Relaxed crystal structures

CrCl3 (C2/m), relaxed in r2SCAN+rVV10:
{"group": "C2/m", "cell": {"a": 5.962, "b": 10.322, "c": 6.082, "beta": 108.53}, "sites": [["Cr", "4g", 0, 0.1666, 0], ["Cl", "4i", 0.2208, 0, 0.2327], ["Cl", "8j", 0.2511, 0.3235, 0.2304]]}

CrCl3 (R-3c), relaxed in r2SCAN+rVV10:
{"group": "R-3c", "cell": {"a": 5.884, "c": 16.089}, "sites": [["Cr", "6b", 0, 0, 0], ["Cl", "18e", 0.3413, 0, 0.25]]}
